Relaxed structures from a DFT study of gaseous CrS3; name: chromium trisulfide

They can include metastable forms and fragments. An ion may have rearranged or come apart. Learned potentials proposed many of the starting structures.

The neutral form of CrS3 (1 Cr and 3 S atoms, singlet), relaxed in ωB97X-D3(BJ):
4
pbc="F F F"
Cr -0.105 -0.281 -0.131
S -0.369 1.033 -1.639
S -1.343 -0.056 1.445
S 1.816 -0.696 0.324

The cation of CrS3 (1 Cr and 3 S atoms, charge +1, doublet), relaxed in ωB97X-D3(BJ):
4
pbc="F F F"
Cr -0.676 0.045 -0.406
S -0.006 0.814 -2.248
S -0.474 -0.72 1.777
S 1.156 -0.139 0.877

The anion of CrS3 (1 Cr and 3 S atoms, charge -1, doublet), relaxed in ωB97X-D3(BJ):
4
pbc="F F F"
Cr 0 -0.001 0
S -0.44 0.957 -1.742
S -1.407 -0.145 1.465
S 1.847 -0.812 0.277
